Relaxed structures from a DFT study of interstitial Al at the Si core of the basal 90° Shockley partial in SiC (P63mc)

They can include metastable forms and reference structures, such as a clean host or a free molecule. Learned potentials proposed many of the starting structures, and made any amorphous part.

The defect in the dipole's cell (AlC448Si448, charge +1), relaxed in r2SCAN:
897
Lattice="19.5527 -20.1928 -1.5565 17.7566 20.1928 1.5522 0 0 12.3107" pbc="T T T"
Si 8.97 -2.386 -0.183
C 8.887 -5.504 -0.063
Si 30.408 -2.104 -0.057
C 17.59 -17.963 -0.021
Si 19.382 -17.34 -0.014
C 19.462 -15.448 -0.014
Si 15.953 -14.788 -0.016
Si 21.25 -14.824 -0.013
C 15.977 -12.9 -0.014
C 21.287 -12.921 -0.013
Si 14.214 -12.265 -0.015
Si 19.516 -12.288 -0.013
Si 24.855 -12.311 -0.019
C 14.206 -10.395 -0.014
C 19.52 -10.396 -0.01
C 24.866 -10.398 -0.012
Si 12.43 -9.786 -0.016
Si 17.742 -9.765 -0.011
Si 23.083 -9.759 -0.01
Si 28.435 -9.763 -0.016
C 12.409 -7.914 -0.019
C 17.716 -7.873 -0.008
C 23.073 -7.847 -0.004
C 28.443 -7.829 -0.009
Si 8.881 -7.353 -0.036
Si 14.167 -7.281 -0.011
Si 19.483 -7.245 -0.005
Si 24.855 -7.205 -0.005
Si 30.239 -7.21 -0.02
C 14.124 -5.405 -0.006
C 19.426 -5.355 -0.001
C 24.826 -5.289 0.004
C 30.266 -5.291 -0.027
Si 10.64 -4.886 -0.018
Si 5.409 -4.813 -0.022
Si 15.866 -4.748 -0.001
Si 21.186 -4.714 -0.003
Si 32.091 -4.691 -0.018
Si 26.62 -4.632 0.014
C 10.648 -3.055 -0.006
C 5.492 -2.927 -0.02
C 15.764 -2.858 0.008
C 21.059 -2.82 -0.007
C 32.181 -2.784 -0.029
Si 13.979 -2.253 0.008
Si 3.793 -2.239 0.009
Si 19.242 -2.2 0.001
Si 24.642 -2.112 0.033
C 13.776 -0.366 0.033
C 19.04 -0.315 0.008
C 36.019 -0.303 -0.014
C 26.577 -2.699 0.056
C 4.058 -0.346 0.069
Si 5.935 0.243 0.122
Si 11.984 0.23 0.074
Si 27.253 0.616 0.209
Si 9.402 0.205 1.203
Si 25.217 0.568 1.201
C 8.07 -3.028 1.364
C 8.967 2.096 1.414
C 20.24 -17.98 1.529
C 22.125 -15.466 1.528
C 16.816 -15.429 1.523
Si 23.925 -14.852 1.521
Si 18.594 -14.806 1.524
C 13.333 -12.872 1.523
C 18.628 -12.911 1.526
C 23.956 -12.939 1.522
Si 16.862 -12.278 1.525
Si 22.181 -12.297 1.526
C 11.55 -10.407 1.524
C 16.86 -10.396 1.527
C 22.191 -10.395 1.529
C 27.54 -10.406 1.523
Si 9.772 -9.805 1.521
Si 15.085 -9.772 1.526
Si 20.406 -9.766 1.53
Si 25.761 -9.757 1.527
C 9.763 -7.942 1.51
C 15.059 -7.891 1.527
C 20.385 -7.866 1.534
C 25.761 -7.829 1.535
Si 11.527 -7.323 1.525
Si 16.819 -7.257 1.531
Si 22.158 -7.235 1.534
Si 27.549 -7.19 1.534
C 6.256 -5.458 1.515
C 11.505 -5.463 1.53
C 16.764 -5.372 1.537
C 22.103 -5.341 1.54
C 27.556 -5.257 1.543
Si 8.027 -4.877 1.457
Si 13.236 -4.786 1.532
Si 18.515 -4.728 1.539
Si 23.869 -4.699 1.534
Si 29.398 -4.665 1.524
C 2.892 -2.872 1.539
C 13.161 -2.896 1.546
C 18.399 -2.835 1.544
C 23.715 -2.803 1.53
C 29.497 -2.76 1.51
Si 6.372 -2.359 1.525
Si 11.39 -2.31 1.528
Si 16.596 -2.216 1.549
Si 21.878 -2.175 1.531
Si 33.132 -2.171 1.517
Si 27.733 -2.131 1.494
C 1.35 -0.317 1.546
C 21.667 -0.298 1.542
C 33.371 -0.278 1.488
Si 35.176 0.339 1.516
Si 29.96 0.418 1.497
C 3.359 2.194 1.548
C 19.719 2.218 1.55
C 30.105 2.309 1.54
C 24.946 2.368 1.548
Si 5.186 2.797 1.543
Si 10.751 2.758 1.517
Si 21.465 2.859 1.547
Si 31.883 2.907 1.532
C 5.252 4.698 1.535
C 10.688 4.661 1.532
C 16.066 4.713 1.546
C 21.397 4.743 1.548
C 31.935 4.79 1.536
Si 7.059 5.308 1.509
Si 12.469 5.316 1.541
Si 17.836 5.354 1.546
Si 23.148 5.398 1.549
Si 28.439 5.474 1.535
C 7.08 7.231 1.527
C 12.444 7.228 1.541
C 17.798 7.249 1.544
C 23.12 7.277 1.545
C 28.431 7.332 1.536
Si 10.656 7.854 1.538
Si 16.013 7.869 1.544
Si 21.342 7.884 1.544
Si 26.653 7.919 1.542
C 10.659 9.774 1.541
C 16.008 9.764 1.543
C 21.33 9.762 1.541
C 26.644 9.778 1.535
Si 14.231 10.401 1.543
Si 19.559 10.394 1.543
Si 24.867 10.383 1.538
C 24.865 12.249 1.534
C 14.253 12.309 1.544
C 19.573 12.285 1.543
Si 16.044 12.928 1.544
Si 21.348 12.897 1.54
C 16.099 14.823 1.545
C 21.39 14.779 1.541
Si 17.897 15.448 1.546
Si 16.266 17.995 1.546
C 11.15 -0.42 1.595
C 16.379 -0.331 1.566
Si 3.158 0.302 1.565
Si 14.559 0.286 1.588
Si 19.87 0.327 1.551
C 14.377 2.179 1.554
Si 16.148 2.822 1.551
Si 26.693 3.003 1.566
C 26.677 4.854 1.56
C 18.011 17.345 1.552
C 28.161 -0.203 1.684
C 6.745 -0.523 1.757
C 8.275 -0.527 2.472
Al 26.162 -0.717 2.81
Si 8.806 -2.357 2.906
Si 8.881 -7.34 3.044
C 8.876 -5.48 3.02
C 30.834 -0.24 2.999
Si 32.587 0.368 3.039
Si 7.943 2.719 2.972
C 7.956 4.643 3.027
C 17.587 -17.962 3.059
Si 19.378 -17.34 3.065
C 19.46 -15.447 3.064
Si 15.962 -14.775 3.063
Si 21.248 -14.823 3.065
C 15.982 -12.893 3.065
C 21.285 -12.921 3.064
Si 14.214 -12.271 3.065
Si 19.514 -12.289 3.066
Si 24.857 -12.314 3.059
C 14.208 -10.4 3.066
C 19.519 -10.398 3.068
C 24.868 -10.399 3.065
Si 12.432 -9.791 3.062
Si 17.74 -9.767 3.068
Si 23.084 -9.761 3.068
Si 28.434 -9.762 3.064
C 12.415 -7.924 3.059
C 17.714 -7.875 3.07
C 23.073 -7.846 3.073
C 28.443 -7.827 3.073
Si 14.169 -7.282 3.064
Si 19.48 -7.247 3.073
Si 24.855 -7.205 3.074
Si 30.239 -7.209 3.073
C 14.127 -5.406 3.067
C 19.422 -5.357 3.079
C 24.818 -5.277 3.082
C 30.267 -5.286 3.079
Si 5.41 -4.819 3.064
Si 10.614 -4.83 3.05
Si 15.865 -4.746 3.076
Si 21.182 -4.719 3.082
Si 32.097 -4.697 3.069
Si 26.611 -4.625 3.066
C 5.497 -2.941 3.072
C 10.571 -2.936 3.058
C 15.761 -2.853 3.085
C 21.057 -2.821 3.089
C 32.192 -2.799 3.071
C 26.609 -2.661 3.065
Si 3.788 -2.249 3.078
Si 13.97 -2.246 3.09
Si 19.236 -2.199 3.088
Si 24.329 -2.202 3.137
Si 30.434 -2.103 3.058
C 3.975 -0.35 3.107
C 13.69 -0.365 3.145
C 19.025 -0.316 3.086
C 36.01 -0.301 3.067
Si 5.768 0.24 3.145
Si 0.514 0.322 3.088
Si 17.229 0.312 3.094
Si 22.487 0.34 3.088
C 6.071 2.131 3.066
C 11.659 2.121 3.088
C 17.063 2.205 3.088
C 22.348 2.232 3.091
C 32.726 2.261 3.067
C 27.558 2.426 3.132
Si 2.495 2.831 3.09
Si 13.449 2.783 3.093
Si 18.817 2.843 3.086
Si 24.069 2.904 3.089
Si 34.502 2.876 3.069
Si 29.315 3.039 3.076
C 13.376 4.682 3.083
C 18.739 4.729 3.084
C 24.035 4.781 3.094
C 29.316 4.875 3.073
Si 9.76 5.28 3.066
Si 15.156 5.335 3.085
Si 20.499 5.37 3.084
Si 25.784 5.443 3.094
Si 31.088 5.453 3.074
C 9.759 7.21 3.075
C 15.122 7.239 3.083
C 20.464 7.258 3.082
C 25.771 7.308 3.084
Si 7.98 7.862 3.07
Si 13.334 7.86 3.082
Si 18.683 7.876 3.082
Si 23.994 7.902 3.082
Si 29.315 7.926 3.077
C 13.333 9.768 3.082
C 18.673 9.763 3.081
C 23.984 9.767 3.078
Si 11.556 10.418 3.08
Si 16.9 10.398 3.082
Si 22.211 10.388 3.08
C 11.571 12.344 3.083
C 16.921 12.296 3.082
C 22.217 12.268 3.079
Si 13.371 12.95 3.081
Si 18.702 12.916 3.082
Si 23.99 12.867 3.072
C 18.756 14.806 3.084
C 13.416 14.852 3.081
Si 20.542 15.426 3.082
Si 15.23 15.466 3.083
C 15.336 17.366 3.083
Si 18.917 17.979 3.091
C 24.204 -0.347 3.222
Si 11.813 0.221 3.19
Si 27.993 0.678 3.453
Si 8.338 0.214 4.293
C 8.056 -3.007 4.496
Si 30.04 0.557 4.477
C 8.796 2.082 4.503
C 20.239 -17.978 4.603
C 22.125 -15.464 4.602
C 16.813 -15.432 4.601
Si 18.593 -14.808 4.604
Si 23.924 -14.85 4.596
C 13.325 -12.886 4.602
C 18.627 -12.913 4.605
C 23.956 -12.938 4.597
Si 16.861 -12.279 4.605
Si 22.181 -12.297 4.603
C 11.55 -10.408 4.6
C 16.86 -10.397 4.607
C 22.19 -10.396 4.606
C 27.54 -10.408 4.599
Si 9.773 -9.806 4.595
Si 15.084 -9.772 4.604
Si 20.405 -9.767 4.607
Si 25.761 -9.757 4.605
C 9.764 -7.945 4.582
C 15.058 -7.89 4.605
C 20.383 -7.869 4.612
C 25.76 -7.829 4.612
Si 11.525 -7.321 4.589
Si 16.818 -7.257 4.61
Si 22.156 -7.241 4.615
Si 27.543 -7.181 4.61
C 6.256 -5.464 4.596
C 11.503 -5.457 4.583
C 16.762 -5.372 4.615
C 22.1 -5.349 4.622
C 27.53 -5.229 4.616
Si 8.019 -4.868 4.556
Si 13.242 -4.797 4.606
Si 18.513 -4.729 4.619
Si 23.871 -4.722 4.647
Si 29.348 -4.614 4.605
C 2.895 -2.867 4.619
C 13.175 -2.917 4.618
C 18.395 -2.835 4.628
C 29.356 -2.629 4.601
Si 11.409 -2.363 4.629
Si 6.376 -2.299 4.608
Si 16.595 -2.216 4.627
Si 33.142 -2.172 4.602
C 1.366 -0.318 4.636
C 16.391 -0.331 4.634
C 21.622 -0.297 4.624
C 33.375 -0.28 4.595
Si 14.584 0.288 4.646
Si 19.845 0.327 4.631
Si 35.176 0.34 4.609
C 3.373 2.188 4.632
C 14.392 2.181 4.628
C 19.709 2.219 4.628
C 24.95 2.281 4.638
C 30.165 2.407 4.609
Si 10.681 2.685 4.601
Si 5.207 2.782 4.627
Si 16.155 2.825 4.627
Si 21.453 2.861 4.625
Si 31.918 2.95 4.609
C 10.655 4.621 4.612
C 5.26 4.688 4.615
C 16.07 4.714 4.623
C 21.393 4.745 4.624
C 26.662 4.836 4.639
C 31.952 4.817 4.612
Si 7.066 5.294 4.588
Si 12.452 5.296 4.618
Si 17.838 5.356 4.624
Si 23.14 5.409 4.621
Si 28.43 5.456 4.623
C 7.082 7.223 4.604
C 12.436 7.217 4.619
C 17.8 7.25 4.622
C 23.116 7.283 4.62
C 28.427 7.319 4.618
Si 10.654 7.854 4.615
Si 16.014 7.87 4.621
Si 21.34 7.887 4.621
Si 26.651 7.916 4.62
C 10.659 9.775 4.618
C 16.008 9.765 4.62
C 21.328 9.763 4.619
C 26.643 9.774 4.612
Si 14.232 10.404 4.62
Si 19.558 10.394 4.62
Si 24.868 10.384 4.615
C 14.253 12.312 4.62
C 19.572 12.284 4.62
C 24.866 12.253 4.61
Si 16.044 12.929 4.621
Si 21.347 12.896 4.618
C 16.099 14.824 4.622
C 21.389 14.777 4.62
Si 17.897 15.45 4.623
C 18.01 17.348 4.629
Si 16.263 17.995 4.624
C 23.715 -2.845 4.706
Si 21.868 -2.175 4.651
Si 27.443 -2.104 4.699
C 6.593 -0.403 4.687
C 26.866 -0.227 4.695
Si 3.185 0.297 4.664
Si 24.978 0.414 4.711
Si 26.668 2.983 4.662
C 11.019 -0.533 4.839
C 9.479 -0.554 5.515
Si 8.971 -2.386 5.971
C 17.592 -17.964 6.135
Si 19.382 -17.341 6.142
C 19.463 -15.449 6.142
Si 15.948 -14.792 6.139
Si 21.25 -14.824 6.143
C 15.974 -12.903 6.141
C 21.287 -12.921 6.142
Si 14.21 -12.271 6.14
Si 19.515 -12.289 6.143
Si 24.855 -12.312 6.136
C 14.205 -10.399 6.141
C 19.52 -10.398 6.146
C 24.866 -10.399 6.143
Si 12.429 -9.787 6.139
Si 17.741 -9.766 6.145
Si 23.083 -9.762 6.147
Si 28.434 -9.763 6.139
C 12.409 -7.915 6.136
C 17.714 -7.875 6.148
C 28.442 -7.828 6.143
Si 8.881 -7.353 6.119
Si 14.167 -7.281 6.144
Si 30.238 -7.209 6.136
C 8.887 -5.504 6.092
C 14.123 -5.405 6.15
C 30.264 -5.288 6.129
Si 10.64 -4.886 6.137
Si 5.409 -4.813 6.133
Si 32.09 -4.692 6.139
C 10.649 -3.055 6.149
C 5.492 -2.927 6.136
C 32.175 -2.784 6.132
Si 30.399 -2.108 6.126
C 36.021 -0.303 6.142
C 30.673 -0.216 6.068
Si 32.528 0.376 6.116
C 11.686 2.122 6.144
C 32.715 2.26 6.146
Si 7.954 2.723 6.091
C 7.96 4.646 6.126
Si 9.76 5.283 6.146
Si 7.98 7.862 6.147
C 23.073 -7.85 6.152
Si 19.481 -7.247 6.151
Si 24.856 -7.214 6.158
C 19.421 -5.358 6.158
C 24.826 -5.302 6.172
Si 15.865 -4.748 6.155
Si 21.181 -4.718 6.164
Si 26.612 -4.629 6.186
C 15.763 -2.857 6.165
C 21.043 -2.823 6.183
C 26.555 -2.68 6.235
Si 13.979 -2.253 6.164
Si 3.793 -2.239 6.164
Si 19.23 -2.199 6.174
Si 24.614 -2.133 6.208
C 13.776 -0.365 6.189
C 4.058 -0.346 6.224
C 19.02 -0.315 6.18
C 24.198 -0.283 6.189
Si 11.984 0.23 6.229
Si 0.509 0.323 6.162
Si 17.217 0.311 6.182
Si 22.442 0.344 6.163
C 6.102 2.14 6.183
C 17.06 2.204 6.171
C 22.34 2.24 6.163
C 27.52 2.349 6.199
Si 2.493 2.834 6.164
Si 13.461 2.796 6.157
Si 18.816 2.841 6.169
Si 24.055 2.94 6.167
Si 34.498 2.872 6.152
Si 29.28 2.955 6.162
C 13.381 4.689 6.158
C 18.739 4.728 6.165
C 24.028 4.801 6.158
C 29.298 4.823 6.158
Si 15.158 5.339 6.16
Si 20.499 5.37 6.164
Si 25.782 5.447 6.173
Si 31.071 5.431 6.152
C 9.76 7.212 6.152
C 15.124 7.24 6.159
C 20.464 7.259 6.161
C 25.77 7.31 6.161
Si 13.335 7.859 6.156
Si 18.683 7.876 6.161
Si 23.993 7.902 6.159
Si 29.313 7.925 6.155
C 13.335 9.766 6.157
C 18.673 9.763 6.16
C 23.983 9.767 6.155
Si 11.558 10.413 6.158
Si 16.9 10.398 6.159
Si 22.211 10.388 6.157
C 11.576 12.333 6.16
C 16.92 12.297 6.16
C 22.217 12.267 6.156
Si 13.374 12.947 6.161
Si 18.702 12.917 6.159
Si 23.99 12.865 6.151
C 13.422 14.848 6.162
C 18.756 14.807 6.161
Si 20.542 15.429 6.161
Si 15.233 15.465 6.162
C 15.343 17.364 6.164
Si 18.919 17.979 6.171
Si 5.935 0.243 6.277
Si 27.149 0.548 6.499
Si 9.402 0.205 7.358
C 8.07 -3.028 7.519
Si 8.028 -4.877 7.612
C 33.376 -0.28 7.647
Si 25.071 0.53 7.597
C 8.967 2.096 7.569
C 20.24 -17.98 7.684
C 22.125 -15.466 7.683
C 16.815 -15.431 7.676
Si 23.925 -14.852 7.677
Si 18.593 -14.807 7.679
C 13.33 -12.878 7.679
C 18.627 -12.912 7.681
C 23.956 -12.939 7.677
Si 16.861 -12.279 7.679
Si 22.181 -12.298 7.681
C 11.55 -10.407 7.678
C 16.86 -10.397 7.682
C 22.191 -10.397 7.685
C 27.542 -10.409 7.677
Si 9.773 -9.805 7.676
Si 15.084 -9.773 7.68
Si 20.407 -9.765 7.685
Si 25.762 -9.761 7.684
C 9.763 -7.942 7.665
C 15.059 -7.892 7.682
C 20.387 -7.865 7.689
C 25.764 -7.838 7.691
Si 11.526 -7.323 7.68
Si 16.818 -7.257 7.687
Si 22.162 -7.233 7.692
Si 27.55 -7.193 7.689
C 6.256 -5.458 7.67
C 11.504 -5.463 7.685
C 16.763 -5.373 7.693
C 22.11 -5.337 7.698
C 27.557 -5.269 7.696
Si 13.235 -4.786 7.688
Si 18.513 -4.729 7.698
Si 23.882 -4.688 7.709
Si 29.388 -4.659 7.683
C 2.893 -2.872 7.694
C 13.16 -2.895 7.702
C 18.391 -2.837 7.71
C 23.763 -2.794 7.724
C 29.46 -2.758 7.678
Si 6.372 -2.359 7.681
Si 11.389 -2.31 7.684
Si 16.591 -2.217 7.71
Si 21.916 -2.181 7.713
Si 33.132 -2.173 7.676
C 1.351 -0.317 7.702
C 16.373 -0.331 7.728
C 21.67 -0.299 7.718
Si 3.158 0.302 7.72
Si 14.556 0.286 7.747
Si 19.87 0.326 7.716
Si 35.178 0.338 7.673
Si 29.946 0.401 7.656
C 3.359 2.194 7.704
C 14.376 2.179 7.711
C 19.72 2.219 7.708
C 30.094 2.291 7.695
C 24.917 2.382 7.708
Si 5.187 2.796 7.699
Si 10.75 2.758 7.673
Si 16.147 2.823 7.708
Si 21.463 2.864 7.708
Si 31.872 2.899 7.688
Si 26.668 2.997 7.742
C 5.253 4.698 7.69
C 10.688 4.661 7.687
C 16.066 4.713 7.702
C 21.396 4.746 7.704
C 26.67 4.848 7.715
C 31.928 4.783 7.69
Si 7.059 5.307 7.664
Si 12.469 5.316 7.697
Si 17.836 5.355 7.702
Si 23.145 5.405 7.707
Si 28.431 5.464 7.694
C 7.08 7.23 7.682
C 12.444 7.228 7.697
C 17.798 7.25 7.7
C 23.119 7.281 7.7
C 28.428 7.325 7.692
Si 10.656 7.854 7.693
Si 16.013 7.869 7.699
Si 21.341 7.886 7.699
Si 26.652 7.92 7.697
C 10.659 9.774 7.696
C 16.008 9.764 7.698
C 21.329 9.763 7.697
C 26.644 9.778 7.69
Si 14.231 10.401 7.698
Si 19.559 10.394 7.698
Si 24.867 10.383 7.693
C 24.865 12.249 7.689
C 14.254 12.309 7.699
C 19.573 12.285 7.698
Si 16.044 12.928 7.699
Si 21.348 12.897 7.696
C 16.1 14.823 7.7
C 21.39 14.779 7.696
Si 17.897 15.448 7.702
C 18.011 17.345 7.707
Si 16.266 17.994 7.702
Si 27.667 -2.093 7.751
C 11.149 -0.42 7.75
C 28.169 -0.237 7.821
C 6.745 -0.523 7.913
C 8.275 -0.527 8.627
Si 8.805 -2.357 9.062
C 30.83 -0.248 9.149
Si 7.943 2.719 9.127
C 17.585 -17.963 9.213
Si 19.377 -17.34 9.22
C 19.459 -15.447 9.219
Si 15.961 -14.777 9.216
Si 21.248 -14.823 9.22
C 15.983 -12.894 9.219
C 21.285 -12.921 9.22
Si 14.215 -12.269 9.218
Si 19.514 -12.288 9.221
Si 24.857 -12.314 9.214
C 14.208 -10.399 9.219
C 19.52 -10.397 9.223
C 24.868 -10.401 9.221
Si 12.432 -9.791 9.217
Si 17.741 -9.767 9.222
Si 23.084 -9.761 9.224
Si 28.435 -9.763 9.219
C 12.415 -7.924 9.214
C 17.716 -7.875 9.226
C 23.075 -7.848 9.229
C 28.444 -7.833 9.227
Si 8.881 -7.339 9.199
Si 14.169 -7.282 9.219
Si 19.483 -7.245 9.229
Si 24.857 -7.207 9.229
Si 30.238 -7.21 9.227
C 8.876 -5.48 9.175
C 14.126 -5.406 9.223
C 19.426 -5.355 9.235
C 24.831 -5.296 9.235
C 30.267 -5.29 9.232
Si 5.41 -4.819 9.219
Si 10.614 -4.83 9.206
Si 15.864 -4.747 9.232
Si 21.189 -4.713 9.238
Si 32.095 -4.699 9.224
Si 26.62 -4.628 9.226
C 5.497 -2.942 9.227
C 10.571 -2.936 9.214
C 15.756 -2.854 9.243
C 21.067 -2.822 9.247
C 32.192 -2.802 9.224
C 26.574 -2.696 9.216
Si 3.788 -2.249 9.234
Si 13.967 -2.247 9.247
Si 19.247 -2.202 9.245
Si 24.678 -2.121 9.223
Si 30.426 -2.112 9.213
C 19.031 -0.318 9.247
C 36.011 -0.302 9.224
C 24.414 -0.238 9.182
Si 0.514 0.321 9.244
Si 22.55 0.358 9.228
Si 32.577 0.364 9.194
C 6.071 2.131 9.222
C 11.659 2.121 9.244
C 17.066 2.204 9.245
C 22.359 2.244 9.246
C 32.725 2.257 9.218
Si 2.495 2.83 9.246
Si 13.448 2.784 9.249
Si 18.82 2.843 9.244
Si 34.5 2.873 9.223
Si 29.29 3.007 9.231
C 7.956 4.643 9.182
C 13.376 4.683 9.239
C 18.74 4.729 9.241
C 29.308 4.856 9.227
Si 9.76 5.279 9.221
Si 15.155 5.336 9.241
Si 20.499 5.372 9.242
Si 31.08 5.443 9.229
C 9.76 7.209 9.231
C 15.122 7.239 9.238
C 20.464 7.26 9.238
C 25.771 7.315 9.238
Si 7.98 7.861 9.225
Si 13.334 7.86 9.238
Si 18.683 7.877 9.238
Si 23.994 7.905 9.238
Si 29.315 7.925 9.231
C 13.333 9.768 9.237
C 18.673 9.763 9.237
C 23.983 9.769 9.233
Si 11.555 10.417 9.235
Si 16.9 10.398 9.237
Si 22.211 10.389 9.235
C 11.571 12.343 9.237
C 16.921 12.296 9.237
C 22.217 12.269 9.234
Si 13.371 12.949 9.236
Si 18.702 12.916 9.237
Si 23.99 12.867 9.227
C 18.756 14.806 9.239
C 13.416 14.851 9.235
Si 20.542 15.426 9.238
Si 15.229 15.466 9.238
C 15.337 17.365 9.238
Si 18.918 17.979 9.246
C 3.975 -0.35 9.263
C 13.687 -0.365 9.302
Si 5.768 0.24 9.3
Si 11.812 0.221 9.346
Si 17.232 0.311 9.253
C 27.538 2.38 9.276
Si 24.076 2.93 9.262
C 24.035 4.8 9.253
Si 25.785 5.452 9.251
Si 27.897 0.565 9.534
Si 8.338 0.214 10.449
Si 29.981 0.55 10.603
C 9.764 -7.944 10.738
Si 11.525 -7.321 10.744
C 11.502 -5.457 10.739
Si 8.019 -4.868 10.711
C 8.056 -3.007 10.652
C 29.352 -2.636 10.748
C 33.372 -0.28 10.748
C 8.796 2.082 10.659
Si 7.066 5.294 10.743
C 20.238 -17.978 10.758
C 22.124 -15.464 10.757
C 16.814 -15.431 10.755
Si 18.593 -14.808 10.759
Si 23.924 -14.85 10.752
C 13.333 -12.875 10.758
C 18.627 -12.912 10.76
C 23.956 -12.938 10.753
Si 16.862 -12.278 10.759
Si 22.181 -12.297 10.758
C 11.551 -10.405 10.756
C 16.86 -10.396 10.761
C 22.191 -10.395 10.762
C 27.54 -10.409 10.755
Si 9.773 -9.806 10.751
Si 15.084 -9.771 10.759
Si 20.408 -9.763 10.763
Si 25.761 -9.758 10.76
C 15.058 -7.889 10.76
C 20.39 -7.862 10.766
C 25.761 -7.832 10.768
Si 16.818 -7.256 10.764
Si 22.165 -7.228 10.768
Si 27.546 -7.186 10.765
C 6.256 -5.463 10.751
C 16.763 -5.372 10.77
C 22.12 -5.33 10.773
C 27.539 -5.252 10.772
Si 13.241 -4.797 10.762
Si 18.514 -4.729 10.773
Si 23.897 -4.674 10.77
Si 29.347 -4.612 10.757
C 2.895 -2.867 10.774
C 13.174 -2.918 10.774
C 18.394 -2.837 10.778
C 23.809 -2.776 10.777
Si 11.408 -2.363 10.784
Si 6.376 -2.299 10.763
Si 16.596 -2.217 10.78
Si 21.941 -2.176 10.775
Si 33.144 -2.173 10.752
Si 27.402 -2.07 10.79
C 6.593 -0.403 10.842
C 1.366 -0.318 10.792
C 16.392 -0.332 10.788
C 21.687 -0.297 10.756
Si 3.185 0.297 10.82
Si 14.584 0.288 10.802
Si 19.882 0.326 10.772
Si 35.172 0.34 10.763
Si 25.148 0.39 10.774
C 3.373 2.188 10.788
C 14.393 2.181 10.783
C 19.72 2.218 10.781
C 24.977 2.287 10.788
C 30.164 2.398 10.754
Si 10.681 2.685 10.756
Si 5.207 2.782 10.782
Si 16.156 2.825 10.782
Si 21.464 2.862 10.783
Si 31.912 2.944 10.757
Si 26.688 2.997 10.804
C 10.655 4.621 10.767
C 5.26 4.688 10.77
C 16.07 4.714 10.779
C 21.396 4.747 10.78
C 26.671 4.849 10.788
C 31.953 4.815 10.765
Si 12.452 5.296 10.774
Si 17.839 5.356 10.779
Si 23.143 5.415 10.781
Si 28.437 5.461 10.776
C 7.083 7.223 10.76
C 12.436 7.217 10.774
C 17.8 7.25 10.777
C 23.117 7.288 10.777
C 28.431 7.325 10.772
Si 10.654 7.854 10.77
Si 16.014 7.87 10.776
Si 21.34 7.888 10.777
Si 26.654 7.919 10.775
C 10.659 9.773 10.773
C 16.008 9.765 10.776
C 21.328 9.764 10.774
C 26.644 9.776 10.768
Si 14.232 10.403 10.775
Si 19.558 10.395 10.776
Si 24.868 10.385 10.77
C 14.253 12.311 10.775
C 19.572 12.284 10.776
C 24.866 12.254 10.766
Si 16.044 12.929 10.776
Si 21.347 12.896 10.774
C 16.099 14.824 10.777
C 21.389 14.777 10.775
Si 17.897 15.45 10.778
C 18.011 17.348 10.784
Si 16.264 17.995 10.779
C 26.932 -0.249 10.869
C 11.018 -0.533 10.994
C 9.478 -0.554 11.671
C 24.221 -0.285 12.24
C 30.66 -0.213 12.212
Si 7.954 2.723 12.246
Si 0.508 0.323 12.318
Si 17.227 0.311 12.329
Si 22.486 0.349 12.303
Si 32.517 0.378 12.264
C 6.102 2.14 12.338
C 11.686 2.122 12.299
C 17.063 2.204 12.324
C 22.355 2.242 12.319
C 32.713 2.261 12.298
C 27.58 2.424 12.334
Si 2.492 2.834 12.32
Si 13.461 2.795 12.312
Si 18.82 2.84 12.321
Si 24.078 2.933 12.308
Si 34.496 2.872 12.305
Si 29.315 2.99 12.302
C 7.96 4.646 12.281
C 13.381 4.689 12.313
C 18.74 4.727 12.318
C 24.035 4.799 12.313
C 29.32 4.851 12.312
Si 9.76 5.283 12.301
Si 15.158 5.339 12.315
Si 20.5 5.37 12.319
Si 25.789 5.448 12.325
Si 31.084 5.445 12.307
C 9.76 7.212 12.308
C 15.124 7.24 12.315
C 20.464 7.258 12.316
C 25.772 7.312 12.316
Si 7.98 7.862 12.302
Si 13.335 7.859 12.312
Si 18.683 7.876 12.316
Si 23.995 7.903 12.316
Si 29.317 7.928 12.309
C 13.335 9.765 12.313
C 18.673 9.763 12.315
C 23.984 9.768 12.311
Si 11.558 10.412 12.313
Si 16.9 10.398 12.315
Si 22.211 10.388 12.313
C 11.577 12.332 12.315
C 16.92 12.297 12.315
C 22.217 12.267 12.312
Si 13.373 12.946 12.316
Si 18.702 12.917 12.315
Si 23.99 12.865 12.307
C 13.422 14.847 12.317
C 18.756 14.807 12.317
Si 20.542 15.429 12.316
Si 15.232 15.465 12.316
C 15.345 17.364 12.317
Si 18.919 17.979 12.326
